Relaxed structures: Pm-3m FeCo(110) on P6/mmm TiB2(10-12)

5 cells of FeCo(110) on 3 of TiB2(10-12), with [1-1-2] along [4-2-2-3]; the film is strained by +2.9% and −4.0% in the plane and +0.6% along its normal. The learned potential PET-MAD placed the film on the substrate, for up to three pairs of terminations. DFT then relaxed up to 6 Å on each side of the interface, with the rest of the substrate held and the rest of the film rigid, and the same atoms of each slab alone.

The interface (48 B, 30 Co, 30 Fe and 24 Ti atoms), relaxed in r2SCAN+rVV10:
132
Lattice="3.0264 6.1514 0 -6.0529 6.1514 0 0 0 35.84" pbc="T T F"
Ti -0.001 0.588 6.983
Ti -3.028 6.739 6.983
Ti -0.002 6.74 6.983
B -3.026 4.386 7.419
B 0 4.386 7.419
B -3.026 10.537 7.419
B -4.539 5.12 7.668
B -1.513 5.12 7.668
B 1.514 5.12 7.668
Ti -1.514 2.854 8.276
Ti -4.541 9.005 8.276
Ti -1.514 9.005 8.276
B -4.54 6.634 8.702
B -1.514 6.634 8.702
B 1.513 6.634 8.702
B -0.001 1.237 9.159
B -3.027 7.388 9.159
B -0.001 7.388 9.159
Ti -3.026 5.062 9.663
Ti 0 5.062 9.663
Ti -3.026 11.213 9.663
B 0 2.722 10.106
B -3.027 8.873 10.106
B 0 8.873 10.106
B -1.514 3.473 10.542
B 1.513 3.473 10.542
B -1.514 9.624 10.542
Ti -4.54 7.285 11.002
Ti -1.513 7.285 11.002
Ti 1.513 7.285 11.002
B -4.54 4.958 11.468
B -1.513 4.958 11.468
B 1.513 4.958 11.468
B -3.026 5.7 11.915
B 0 5.7 11.915
B -3.026 11.851 11.915
Ti -3.029 3.361 12.38
Ti 0.002 3.362 12.378
Ti -3.027 9.514 12.38
B -0.001 1.035 12.84
B -3.029 7.183 12.835
B 0 7.185 12.833
B -1.512 1.781 13.295
B -4.539 7.931 13.292
B -1.513 7.93 13.289
Ti -1.515 5.597 13.749
Ti -4.543 5.598 13.763
Ti 1.518 5.606 13.766
B -1.513 3.278 14.214
B 1.515 3.272 14.209
B -1.517 9.419 14.21
B -3.037 4.028 14.657
B 0.009 4.037 14.658
B -3.023 10.181 14.664
Ti 0.004 1.683 15.124
Ti -3.038 7.808 15.118
Ti 0.001 7.826 15.101
B -3.041 5.507 15.591
B 0.014 5.516 15.602
B -3.025 11.663 15.654
B -1.504 6.209 16.035
B -4.551 6.237 16.105
B 1.516 6.261 16.141
Ti 1.557 3.93 16.441
Ti -1.535 3.957 16.453
Ti -1.541 10.036 16.479
B -1.48 1.661 16.941
B -1.49 7.69 16.864
B -4.586 7.767 16.968
B -0.006 2.542 17.263
B -2.992 8.41 17.263
B 0.001 8.491 17.32
Fe -3.545 6.62 18.543
Fe -2.936 11.601 18.532
Co 0.987 6.688 18.715
Co -3.743 4.186 18.833
Fe 0.594 4.208 18.772
Co -1.417 5.48 18.797
Fe -1.661 2.943 18.851
Fe -1.229 7.954 18.892
Co 0.496 1.701 18.971
Co -3.274 9.294 18.954
Co -4.737 6.06 20.74
Fe -0.832 1.122 20.797
Fe -2.613 4.862 20.796
Co 1.902 4.871 20.774
Fe -0.217 6.081 20.768
Co -2.365 7.307 20.825
Co 0.09 8.53 20.838
Fe -2.013 9.797 20.831
Co -0.515 3.612 20.852
Fe -4.445 8.551 20.868
Co 0.384 1.77 22.834
Fe -1.725 3.006 22.834
Co -3.835 4.241 22.831
Fe 0.704 4.248 22.821
Co -1.42 5.468 22.822
Fe -3.555 6.688 22.817
Co 0.992 6.693 22.824
Fe -1.127 7.922 22.825
Co -3.233 9.165 22.843
Fe -2.931 11.623 22.796
Fe -0.817 1.16 24.839
Co -0.514 3.621 24.839
Fe -2.633 4.851 24.839
Co 1.907 4.851 24.839
Co -4.751 6.081 24.839
Fe -0.212 6.081 24.839
Co -2.33 7.312 24.839
Fe -4.449 8.542 24.839
Co 0.091 8.542 24.839
Fe -2.027 9.772 24.839
Co 0.394 1.775 26.851
Fe -1.725 3.006 26.851
Co -3.843 4.236 26.851
Fe 0.696 4.236 26.851
Co -1.422 5.466 26.851
Fe -3.541 6.696 26.851
Co 0.999 6.696 26.851
Fe -1.119 7.927 26.851
Co -3.238 9.157 26.851
Fe -2.935 11.617 26.851
Fe -0.817 1.16 28.863
Co -0.514 3.621 28.863
Fe -2.633 4.851 28.863
Co 1.907 4.851 28.863
Co -4.751 6.081 28.863
Fe -0.212 6.081 28.863
Co -2.33 7.312 28.863
Fe -4.449 8.542 28.863
Co 0.091 8.542 28.863
Fe -2.027 9.772 28.863

The strained slab of Pm-3m FeCo(110) alone (30 Co and 30 Fe atoms), relaxed in r2SCAN+rVV10:
60
Lattice="3.0264 6.1514 0 -6.0529 6.1514 0 0 0 24" pbc="T T F"
Co 0.109 1.75 7.045
Fe -2.01 2.98 6.954
Co -4.128 4.211 7.045
Fe 0.411 4.211 6.954
Co -1.707 5.441 7.045
Fe -3.826 6.671 6.954
Co 0.714 6.671 7.045
Fe -1.405 7.902 6.954
Co -3.523 9.132 7.045
Fe -3.22 11.592 6.954
Fe -1.103 1.136 8.961
Co -0.8 3.597 8.979
Fe -2.918 4.827 8.961
Co 1.621 4.827 8.979
Co -5.037 6.057 8.979
Fe -0.497 6.057 8.961
Co -2.616 7.288 8.979
Fe -4.734 8.518 8.961
Co -0.195 8.518 8.979
Fe -2.313 9.748 8.961
Co 0.109 1.748 10.998
Fe -2.009 2.979 10.99
Co -4.128 4.209 10.998
Fe 0.412 4.209 10.99
Co -1.706 5.439 10.998
Fe -3.825 6.67 10.99
Co 0.715 6.669 10.998
Fe -1.404 7.9 10.99
Co -3.522 9.13 10.998
Fe -3.22 11.591 10.99
Fe -1.101 1.134 13.006
Co -0.799 3.595 13.006
Fe -2.917 4.825 13.006
Co 1.622 4.825 13.006
Co -5.036 6.055 13.006
Fe -0.496 6.055 13.006
Co -2.615 7.285 13.006
Fe -4.733 8.515 13.006
Co -0.193 8.515 13.006
Fe -2.312 9.746 13.006
Co 0.109 1.749 15.018
Fe -2.009 2.979 15.018
Co -4.128 4.21 15.018
Fe 0.412 4.21 15.018
Co -1.707 5.44 15.018
Fe -3.825 6.67 15.018
Co 0.714 6.67 15.018
Fe -1.404 7.9 15.018
Co -3.522 9.131 15.018
Fe -3.22 11.591 15.018
Fe -1.101 1.134 17.03
Co -0.799 3.595 17.03
Fe -2.917 4.825 17.03
Co 1.622 4.825 17.03
Co -5.036 6.055 17.03
Fe -0.496 6.055 17.03
Co -2.615 7.285 17.03
Fe -4.733 8.515 17.03
Co -0.193 8.515 17.03
Fe -2.312 9.746 17.03

The interface (48 B, 30 Co, 30 Fe and 24 Ti atoms), relaxed in r2SCAN+rVV10:
132
Lattice="3.0264 6.1514 0 -6.0529 6.1514 0 0 0 35.84" pbc="T T F"
B -3.025 4.304 6.958
B 0.001 4.304 6.958
B -3.025 10.455 6.958
B -4.539 5.074 7.246
B -1.512 5.074 7.246
B 1.514 5.074 7.246
Ti -1.513 2.868 7.663
Ti -4.54 9.019 7.663
Ti -1.513 9.019 7.663
B -4.539 6.627 8.069
B -1.513 6.627 8.069
B 1.513 6.627 8.069
B 0 1.223 8.501
B -3.027 7.374 8.501
B -0.001 7.374 8.501
Ti -3.027 5.091 9.058
Ti 0 5.091 9.058
Ti -3.027 11.242 9.058
B 0 2.712 9.488
B -3.027 8.863 9.488
B 0 8.863 9.488
B -1.514 3.469 9.941
B 1.513 3.469 9.941
B -1.514 9.621 9.941
Ti -4.54 7.293 10.391
Ti -1.514 7.293 10.391
Ti 1.513 7.293 10.391
B -4.54 4.961 10.859
B -1.513 4.961 10.859
B 1.513 4.961 10.859
B -3.027 5.706 11.313
B -0.001 5.706 11.313
B -3.027 11.858 11.313
Ti -3.026 3.369 11.764
Ti 0 3.369 11.764
Ti -3.026 9.52 11.764
B -0.001 1.043 12.232
B -3.027 7.195 12.231
B -0.002 7.195 12.23
B -1.514 1.788 12.68
B -4.539 7.941 12.683
B -1.514 7.943 12.686
Ti -4.542 5.606 13.141
Ti -1.513 5.608 13.132
Ti 1.517 5.605 13.137
B -1.512 3.272 13.598
B 1.515 3.272 13.61
B -1.515 9.43 13.609
B 0.003 4.02 14.04
B -3.027 4.019 14.051
B -3.025 10.171 14.064
Ti -0.001 1.7 14.521
Ti -3.025 7.863 14.533
Ti 0.002 7.863 14.53
B -3.027 5.502 14.94
B 0 5.505 14.941
B -3.028 11.65 14.972
B -4.532 6.262 15.412
B -1.515 6.271 15.375
B 1.504 6.258 15.414
Ti -1.491 3.92 15.855
Ti 1.503 3.915 15.903
Ti -1.512 10.079 15.929
B -1.52 1.623 16.382
B -4.528 7.768 16.415
B -1.518 7.799 16.365
B -0.007 2.347 16.767
B -3.034 8.488 16.919
B 0.021 8.495 16.9
Ti 0.007 0.056 17.125
Ti -2.994 6.132 17.091
Ti -0.062 6.187 17.085
Fe -2.187 3.647 18.639
Fe -1.459 8.405 18.597
Co -3.478 9.821 18.701
Co 0.008 2.368 18.892
Fe 0.426 4.701 18.945
Fe -3.962 7.404 18.921
Co -4.235 4.903 18.956
Co 0.719 7.335 19
Co -1.702 5.993 19.088
Fe 2.707 6.029 19.295
Co -0.26 9.137 20.849
Fe 1.278 2.995 20.879
Co -0.878 4.199 20.942
Fe -2.987 5.433 20.946
Co -2.651 7.909 20.891
Fe -2.374 10.333 20.914
Fe -1.148 1.795 20.968
Co -5.066 6.705 21.027
Fe -0.531 6.696 20.965
Co 1.519 5.421 21.076
Fe -2.079 3.599 22.934
Fe -1.451 8.527 22.929
Co 0.065 2.374 22.966
Co -4.189 4.83 22.961
Fe 0.331 4.813 22.983
Co -1.764 6.063 22.968
Fe 2.784 6.064 22.99
Fe -3.854 7.307 22.967
Co 0.664 7.296 22.98
Co -3.577 9.751 22.956
Fe -1.155 1.756 24.98
Fe 1.266 2.986 24.98
Co -0.853 4.216 24.98
Fe -2.971 5.447 24.98
Co 1.569 5.447 24.98
Co -5.09 6.677 24.98
Fe -0.55 6.677 24.98
Co -2.668 7.907 24.98
Co -0.247 9.138 24.98
Fe -2.366 10.368 24.98
Co 0.055 2.371 26.992
Fe -2.063 3.601 26.992
Co -4.182 4.832 26.992
Fe 0.358 4.832 26.992
Co -1.761 6.062 26.992
Fe 2.779 6.062 26.992
Fe -3.879 7.292 26.992
Co 0.661 7.292 26.992
Fe -1.458 8.523 26.992
Co -3.576 9.753 26.992
Fe -1.155 1.756 29.004
Fe 1.266 2.986 29.004
Co -0.853 4.216 29.004
Fe -2.971 5.447 29.004
Co 1.569 5.447 29.004
Co -5.09 6.677 29.004
Fe -0.55 6.677 29.004
Co -2.668 7.907 29.004
Co -0.247 9.138 29.004
Fe -2.366 10.368 29.004
